Relaxed structures from a DFT study of interstitial Zn at the Ga core of the 30° Shockley partial in GaAs (F-43m)

They can include metastable forms and reference structures, such as a clean host or a free molecule. Learned potentials proposed many of the starting structures, and made any amorphous part.

The defect in the perfect supercell (As288Ga288Zn, charge +2, net moment 1.1 μB), relaxed in r2SCAN:
577
Lattice="20.8284 -19.6372 0 20.8284 19.6372 0 0 0 16.0337" pbc="T T T"
As 20.83 -17.182 0.001
Ga 23.145 -16.366 0.001
As 16.2 -13.908 0
As 23.143 -13.91 0
Ga 18.514 -13.092 0.001
Ga 25.457 -13.096 0.001
As 11.572 -10.634 0.001
As 18.513 -10.637 0
As 25.456 -10.639 0
Ga 13.886 -9.818 0.001
Ga 20.826 -9.821 0.001
Ga 27.769 -9.824 0.004
As 13.886 -7.364 0
As 20.821 -7.365 0.001
As 27.766 -7.367 0.002
Ga 9.259 -6.546 0.001
Ga 16.198 -6.547 0
Ga 23.13 -6.546 0.004
Ga 30.068 -6.523 0.018
As 9.259 -4.091 0
As 16.199 -4.092 0
As 23.137 -4.091 0
As 30.067 -4.078 0.003
As 37.032 -4.096 0.003
Ga 4.633 -3.273 0.001
Ga 11.573 -3.275 0.001
Ga 18.512 -3.276 0
Ga 25.447 -3.268 0.003
Ga 32.371 -3.263 0.02
As 4.631 -0.818 0.001
As 11.573 -0.82 0
As 18.514 -0.821 0
As 25.452 -0.814 0
As 32.4 -0.811 0.003
As 39.347 -0.817 0.002
Ga 0.005 0 0.002
Ga 6.946 -0.003 0.001
Ga 13.886 -0.005 0.001
Ga 20.826 -0.001 0.001
Ga 27.762 0.008 0.004
Ga 34.717 0.005 0.005
As 6.945 2.453 0
As 13.888 2.451 0.001
As 20.829 2.454 0.001
As 27.769 2.461 0.001
As 34.715 2.458 0.001
Ga 9.259 3.266 0.001
Ga 16.202 3.266 0.001
Ga 23.141 3.274 0.001
Ga 30.08 3.285 0.005
Ga 37.03 3.275 0.002
As 9.259 5.723 0.001
As 16.203 5.722 0.003
As 23.144 5.729 0.002
As 30.084 5.736 0.002
Ga 11.572 6.538 0.001
Ga 18.516 6.541 0.003
Ga 25.457 6.548 0.002
Ga 32.399 6.549 0.002
As 11.579 8.999 0.002
As 18.518 8.998 0.004
As 25.459 9.002 0.002
Ga 13.911 9.764 0.042
Ga 20.833 9.818 0.004
Ga 27.772 9.82 0.002
As 20.835 12.273 0.004
As 27.774 12.275 0.001
Ga 16.259 13.085 0.042
Ga 23.149 13.091 0.002
As 23.147 15.547 0.002
Ga 18.52 16.366 0.002
As 13.994 12.197 0.178
Ga 19.673 -16.365 2.005
As 19.672 -13.91 2.004
As 26.615 -13.911 2.004
Ga 15.043 -13.091 2.005
Ga 21.985 -13.094 2.005
As 15.042 -10.636 2.004
As 21.985 -10.638 2.003
As 28.929 -10.64 2.005
Ga 10.414 -9.817 2.005
Ga 17.355 -9.82 2.005
Ga 24.297 -9.821 2.005
As 10.415 -7.363 2.005
As 17.354 -7.365 2.004
As 24.295 -7.365 2.003
As 31.248 -7.365 2.001
Ga 12.728 -6.547 2.005
Ga 19.666 -6.547 2.005
Ga 26.605 -6.545 2.007
As 5.789 -4.09 2.005
As 12.729 -4.092 2.004
As 19.669 -4.092 2.004
As 26.606 -4.089 2.004
As 33.56 -4.095 2.002
Ga 8.103 -3.274 2.005
Ga 15.042 -3.276 2.004
Ga 21.98 -3.272 2.004
Ga 28.912 -3.262 2.014
Ga 35.874 -3.269 2.004
As 1.161 -0.816 2.005
As 8.102 -0.819 2.005
As 15.043 -0.821 2.004
As 21.983 -0.818 2.004
As 28.924 -0.81 2.005
As 35.874 -0.816 2.005
Ga 3.476 0 2.005
Ga 10.416 -0.005 2.005
Ga 17.357 -0.005 2.004
Ga 24.294 0.003 2.005
Ga 31.237 0.009 2.007
Ga 38.189 0.002 2.006
As 17.359 2.45 2.005
As 3.474 2.455 2.005
As 10.416 2.451 2.005
As 24.298 2.457 2.005
As 31.241 2.461 2.004
As 38.187 2.456 2.005
Ga 5.788 3.27 2.005
Ga 12.729 3.266 2.005
Ga 19.671 3.27 2.006
Ga 26.61 3.278 2.005
Ga 33.556 3.277 2.005
As 12.732 5.722 2.006
As 19.674 5.725 2.006
As 26.613 5.731 2.005
As 33.557 5.73 2.004
Ga 8.1 6.54 2.005
Ga 15.054 6.514 2.022
Ga 21.987 6.545 2.006
Ga 28.926 6.551 2.006
As 15.065 8.962 2.037
As 21.989 9 2.007
As 28.929 9.005 2.006
Ga 10.412 9.814 2.003
Ga 17.371 9.808 2.016
Ga 24.303 9.819 2.006
As 17.401 12.266 2.037
As 24.306 12.274 2.005
Ga 19.704 13.091 2.022
Ga 26.619 13.092 2.005
As 19.678 15.546 2.006
Ga 21.992 16.366 2.006
Ga 33.564 -6.551 2.061
As 20.83 -17.182 4.008
Ga 23.145 -16.366 4.009
As 16.2 -13.909 4.008
As 23.143 -13.91 4.008
Ga 18.514 -13.092 4.009
Ga 25.457 -13.095 4.008
As 11.571 -10.635 4.008
As 18.513 -10.637 4.008
As 25.456 -10.639 4.007
Ga 13.885 -9.819 4.009
Ga 20.826 -9.821 4.008
Ga 27.768 -9.822 4.007
As 13.884 -7.364 4.008
As 20.825 -7.365 4.007
As 27.767 -7.365 4.005
Ga 9.259 -6.546 4.009
Ga 16.196 -6.548 4.008
Ga 23.136 -6.546 4.007
Ga 30.078 -6.544 4
As 9.259 -4.091 4.009
As 16.199 -4.093 4.008
As 23.137 -4.091 4.007
As 30.083 -4.089 4.005
As 37.032 -4.091 4.006
Ga 4.633 -3.272 4.01
Ga 11.572 -3.276 4.009
Ga 18.511 -3.275 4.008
Ga 25.446 -3.269 4.007
Ga 32.395 -3.266 4.002
As 4.632 -0.817 4.009
As 11.573 -0.821 4.009
As 18.513 -0.82 4.009
As 25.453 -0.815 4.007
As 32.399 -0.813 4.006
As 39.346 -0.817 4.009
Ga 0.004 0 4.01
Ga 6.946 -0.002 4.009
Ga 13.886 -0.006 4.009
Ga 20.825 -0.001 4.009
Ga 27.763 0.008 4.008
Ga 34.714 0.005 4.008
As 13.888 2.45 4.009
As 6.945 2.453 4.008
As 20.828 2.454 4.01
As 27.768 2.461 4.008
As 34.714 2.458 4.008
Ga 9.258 3.268 4.009
Ga 16.205 3.255 4.014
Ga 23.14 3.274 4.009
Ga 30.082 3.279 4.008
Ga 37.029 3.274 4.009
As 9.259 5.724 4.008
As 16.212 5.706 4.02
As 23.143 5.729 4.01
As 30.085 5.733 4.008
Ga 11.573 6.538 4.008
Ga 18.521 6.536 4.015
Ga 25.456 6.548 4.01
Ga 32.399 6.548 4.009
As 11.574 8.996 4.005
As 18.526 8.992 4.018
As 25.459 9.003 4.01
Ga 13.89 9.805 4.019
Ga 20.839 9.815 4.015
Ga 27.772 9.822 4.01
As 13.9 12.264 4.041
As 20.853 12.27 4.021
As 27.774 12.276 4.009
Ga 16.213 13.092 4.019
Ga 23.161 13.092 4.015
As 23.148 15.547 4.01
Ga 18.52 16.365 4.009
Ga 19.673 -16.365 6.013
As 19.672 -13.91 6.012
As 26.614 -13.912 6.012
Ga 15.043 -13.091 6.013
Ga 21.985 -13.094 6.012
As 15.042 -10.636 6.012
As 21.983 -10.638 6.011
As 28.927 -10.64 6.01
Ga 10.415 -9.817 6.013
Ga 17.355 -9.82 6.012
Ga 24.295 -9.821 6.01
As 10.415 -7.363 6.013
As 17.353 -7.365 6.011
As 24.294 -7.365 6.009
As 31.241 -7.367 6.004
Ga 12.729 -6.547 6.013
Ga 19.664 -6.547 6.01
Ga 26.604 -6.544 6.004
Ga 33.55 -6.541 6.005
As 5.789 -4.09 6.013
As 12.729 -4.092 6.013
As 19.668 -4.092 6.012
As 26.608 -4.089 6.008
As 33.559 -4.088 6.005
Ga 8.103 -3.274 6.014
Ga 15.042 -3.276 6.013
Ga 21.979 -3.272 6.011
Ga 28.916 -3.265 6.001
Ga 35.875 -3.268 6.007
As 1.161 -0.817 6.013
As 8.102 -0.819 6.013
As 15.044 -0.822 6.013
As 21.983 -0.817 6.012
As 28.924 -0.812 6.009
As 35.873 -0.815 6.011
Ga 3.475 -0.001 6.013
Ga 10.416 -0.004 6.013
Ga 17.358 -0.008 6.016
Ga 24.293 0.004 6.011
Ga 31.236 0.009 6.005
Ga 38.189 0.003 6.012
As 17.361 2.445 6.018
As 3.473 2.454 6.012
As 10.416 2.451 6.012
As 24.298 2.458 6.013
As 31.241 2.462 6.01
As 38.187 2.457 6.012
Ga 5.787 3.269 6.013
Ga 12.73 3.265 6.013
Ga 19.672 3.268 6.016
Ga 26.61 3.278 6.012
Ga 33.556 3.278 6.011
As 12.732 5.722 6.011
As 19.676 5.723 6.018
As 26.613 5.732 6.013
As 33.557 5.731 6.012
Ga 8.099 6.54 6.011
Ga 15.049 6.528 6.016
Ga 21.989 6.543 6.017
Ga 28.926 6.552 6.011
As 15.054 8.984 6.015
As 21.992 8.999 6.019
As 28.929 9.005 6.013
Ga 10.412 9.812 6.006
Ga 17.367 9.811 6.019
Ga 24.305 9.819 6.017
As 17.377 12.269 6.016
As 24.31 12.274 6.019
Ga 19.689 13.091 6.017
Ga 26.622 13.092 6.017
As 19.677 15.546 6.012
Ga 21.992 16.365 6.014
As 20.83 -17.182 8.017
Ga 23.145 -16.366 8.017
As 16.2 -13.908 8.016
As 23.142 -13.911 8.016
Ga 18.514 -13.092 8.017
Ga 25.456 -13.097 8.016
As 11.572 -10.634 8.017
As 18.513 -10.637 8.016
As 25.453 -10.64 8.014
Ga 13.886 -9.818 8.017
Ga 20.825 -9.821 8.015
Ga 27.764 -9.825 8.01
As 13.886 -7.364 8.017
As 20.819 -7.366 8.013
As 27.76 -7.368 8.009
Ga 9.261 -6.546 8.019
Ga 16.198 -6.548 8.017
Ga 23.127 -6.546 8.008
Ga 30.064 -6.538 7.988
As 9.259 -4.091 8.017
As 16.199 -4.093 8.017
As 23.137 -4.091 8.014
As 30.078 -4.086 8.004
As 37.035 -4.088 8.01
Ga 4.633 -3.273 8.018
Ga 11.573 -3.275 8.018
Ga 18.512 -3.277 8.017
Ga 25.446 -3.268 8.009
Ga 32.384 -3.256 7.989
As 4.631 -0.818 8.017
As 11.573 -0.82 8.017
As 18.515 -0.822 8.019
As 25.452 -0.814 8.014
As 32.399 -0.806 8.01
As 39.347 -0.815 8.016
Ga 0.005 0.001 8.017
Ga 6.945 -0.003 8.017
Ga 13.887 -0.006 8.017
Ga 20.826 -0.002 8.018
Ga 27.762 0.008 8.009
Ga 34.716 0.009 8.011
As 13.888 2.45 8.017
As 6.944 2.452 8.016
As 20.829 2.453 8.019
As 27.768 2.461 8.015
As 34.715 2.461 8.014
Ga 9.258 3.265 8.017
Ga 16.202 3.264 8.02
Ga 23.141 3.273 8.018
Ga 30.079 3.287 8.009
Ga 37.03 3.276 8.016
As 9.257 5.722 8.015
As 16.205 5.72 8.022
As 23.145 5.728 8.02
As 30.084 5.738 8.014
Ga 11.572 6.532 8.015
Ga 18.518 6.54 8.022
Ga 25.458 6.547 8.019
Ga 32.399 6.55 8.016
As 11.572 8.992 8.008
As 18.52 8.997 8.023
As 25.46 9.002 8.02
Ga 13.893 9.783 8.016
Ga 20.835 9.816 8.022
Ga 27.773 9.82 8.019
As 13.929 12.243 7.957
As 20.837 12.272 8.022
As 27.776 12.275 8.02
Ga 16.235 13.096 8.017
Ga 23.151 13.091 8.021
As 23.148 15.547 8.017
Ga 18.525 16.368 8.016
Ga 33.6 -6.579 9.918
Ga 19.674 -16.364 10.021
As 19.671 -13.909 10.02
As 26.612 -13.914 10.02
Ga 15.044 -13.089 10.021
Ga 21.985 -13.095 10.02
As 15.043 -10.635 10.021
As 21.982 -10.639 10.02
As 28.92 -10.645 10.015
Ga 10.415 -9.818 10.022
Ga 17.356 -9.819 10.021
Ga 24.293 -9.824 10.017
As 10.417 -7.363 10.022
As 17.355 -7.365 10.021
As 24.277 -7.367 10.013
As 31.227 -7.378 9.998
Ga 12.729 -6.547 10.022
Ga 19.667 -6.548 10.021
Ga 26.577 -6.54 9.992
As 5.789 -4.09 10.022
As 12.73 -4.092 10.021
As 19.669 -4.093 10.021
As 26.602 -4.087 10.017
As 33.563 -4.073 10
Ga 8.103 -3.275 10.022
Ga 15.043 -3.276 10.022
Ga 21.98 -3.273 10.019
Ga 28.908 -3.259 9.994
Ga 35.892 -3.258 10.012
As 1.161 -0.817 10.021
As 8.102 -0.82 10.021
As 15.044 -0.821 10.021
As 21.984 -0.818 10.021
As 28.921 -0.807 10.017
As 35.875 -0.808 10.016
Ga 3.475 -0.002 10.022
Ga 10.416 -0.005 10.022
Ga 17.357 -0.005 10.023
Ga 24.294 0.003 10.02
Ga 31.224 0.034 9.993
Ga 38.194 0.005 10.02
As 3.472 2.454 10.021
As 10.416 2.451 10.021
As 17.359 2.45 10.024
As 24.299 2.457 10.022
As 31.238 2.479 10.014
As 38.188 2.459 10.02
Ga 5.787 3.267 10.021
Ga 12.73 3.263 10.021
Ga 19.672 3.269 10.024
Ga 26.611 3.277 10.02
Ga 33.558 3.281 10.018
As 12.732 5.72 10.019
As 19.674 5.725 10.025
As 26.615 5.731 10.022
As 33.557 5.734 10.02
Ga 8.098 6.533 10.019
Ga 15.047 6.532 10.026
Ga 21.988 6.544 10.024
Ga 28.927 6.55 10.022
As 15.05 8.992 10.027
As 21.99 9 10.025
As 28.93 9.004 10.023
Ga 10.407 9.791 10.01
Ga 17.366 9.812 10.028
Ga 24.303 9.819 10.024
As 17.367 12.27 10.027
As 24.305 12.274 10.025
Ga 19.685 13.091 10.026
Ga 26.619 13.092 10.024
As 19.679 15.547 10.02
Ga 21.994 16.365 10.022
As 20.829 -17.182 12.025
Ga 23.144 -16.368 12.026
As 16.202 -13.903 12.025
As 23.139 -13.914 12.025
Ga 18.516 -13.09 12.026
Ga 25.452 -13.103 12.025
As 11.572 -10.635 12.026
As 18.514 -10.636 12.025
As 25.444 -10.647 12.024
Ga 27.758 -9.852 12.024
Ga 13.886 -9.818 12.026
Ga 20.827 -9.82 12.025
As 13.886 -7.364 12.025
As 20.824 -7.365 12.025
As 27.675 -7.393 12.017
Ga 29.954 -6.583 12.003
Ga 9.26 -6.546 12.027
Ga 16.198 -6.547 12.026
Ga 23.133 -6.545 12.025
As 9.259 -4.091 12.026
As 16.2 -4.093 12.025
As 23.137 -4.09 12.024
As 30.064 -4.076 12.018
As 37.044 -4.079 12.014
Ga 4.633 -3.274 12.027
Ga 11.573 -3.275 12.026
Ga 18.512 -3.276 12.025
Ga 25.445 -3.268 12.023
Ga 32.389 -3.134 12.005
As 4.631 -0.818 12.026
As 11.573 -0.82 12.025
As 18.514 -0.821 12.026
As 25.453 -0.815 12.024
As 39.347 -0.813 12.025
As 32.394 -0.715 12.017
Ga 0.007 0.001 12.026
Ga 6.945 -0.004 12.026
Ga 13.886 -0.005 12.026
Ga 20.826 -0.001 12.026
Ga 27.762 0.009 12.023
Ga 34.74 0.024 12.025
As 6.943 2.452 12.025
As 13.887 2.451 12.026
As 20.829 2.454 12.027
As 27.768 2.461 12.025
As 34.719 2.472 12.025
Ga 9.257 3.264 12.026
Ga 16.201 3.265 12.028
Ga 23.141 3.273 12.027
Ga 30.08 3.282 12.025
Ga 37.036 3.282 12.026
As 9.255 5.72 12.025
As 16.204 5.722 12.03
As 23.144 5.728 12.028
As 30.085 5.734 12.026
Ga 11.572 6.521 12.024
Ga 18.517 6.54 12.029
Ga 25.457 6.547 12.027
Ga 32.4 6.549 12.026
As 11.566 8.981 12.013
As 18.519 8.997 12.031
As 25.459 9.002 12.028
Ga 13.876 9.784 12.028
Ga 20.834 9.817 12.03
Ga 27.773 9.82 12.027
As 13.907 12.259 12.028
As 20.835 12.273 12.03
As 27.774 12.275 12.027
Ga 16.228 13.112 12.029
Ga 23.15 13.092 12.029
As 23.147 15.547 12.027
Ga 18.536 16.372 12.025
Ga 32.57 -5.843 12.342
Ga 19.674 -16.364 14.031
As 19.671 -13.909 14.03
As 26.613 -13.913 14.029
Ga 15.044 -13.089 14.031
Ga 21.985 -13.094 14.031
As 15.043 -10.635 14.03
As 21.983 -10.639 14.03
As 28.926 -10.643 14.031
Ga 10.415 -9.817 14.031
Ga 17.356 -9.819 14.03
Ga 24.294 -9.823 14.032
As 10.416 -7.363 14.03
As 17.355 -7.364 14.029
As 24.283 -7.366 14.033
As 31.226 -7.378 14.041
Ga 12.729 -6.547 14.03
Ga 19.667 -6.547 14.03
Ga 26.586 -6.54 14.05
As 5.789 -4.09 14.03
As 12.729 -4.092 14.03
As 19.669 -4.092 14.029
As 26.602 -4.087 14.028
As 33.566 -4.067 14.043
Ga 8.103 -3.274 14.031
Ga 15.042 -3.276 14.03
Ga 21.98 -3.272 14.03
Ga 28.907 -3.258 14.039
Ga 35.906 -3.265 14.018
As 1.16 -0.817 14.03
As 8.102 -0.819 14.03
As 15.044 -0.821 14.03
As 21.984 -0.818 14.029
As 28.921 -0.807 14.028
As 35.875 -0.812 14.032
Ga 3.475 -0.001 14.031
Ga 10.416 -0.004 14.03
Ga 17.357 -0.005 14.03
Ga 24.295 0.003 14.03
Ga 38.194 0.004 14.032
As 3.473 2.454 14.03
As 10.416 2.451 14.03
As 17.359 2.45 14.031
As 24.299 2.457 14.03
As 31.239 2.473 14.034
As 38.187 2.458 14.03
Ga 5.787 3.268 14.031
Ga 12.73 3.265 14.031
Ga 19.671 3.27 14.031
Ga 26.61 3.277 14.031
Ga 33.558 3.28 14.033
As 12.731 5.722 14.031
As 19.674 5.726 14.033
As 26.614 5.731 14.031
As 33.557 5.733 14.03
Ga 8.1 6.534 14.031
Ga 15.046 6.538 14.032
Ga 21.987 6.545 14.032
Ga 28.927 6.55 14.031
As 15.046 8.998 14.038
As 21.989 9 14.033
As 28.929 9.004 14.031
Ga 10.419 9.783 14.018
Ga 17.362 9.814 14.034
Ga 24.303 9.819 14.032
As 17.36 12.272 14.039
As 24.305 12.274 14.032
Ga 19.679 13.091 14.033
Ga 26.618 13.092 14.031
As 19.677 15.546 14.032
Ga 21.992 16.365 14.032
Ga 31.227 0.025 14.05
Zn 33.732 -6.67 14.318
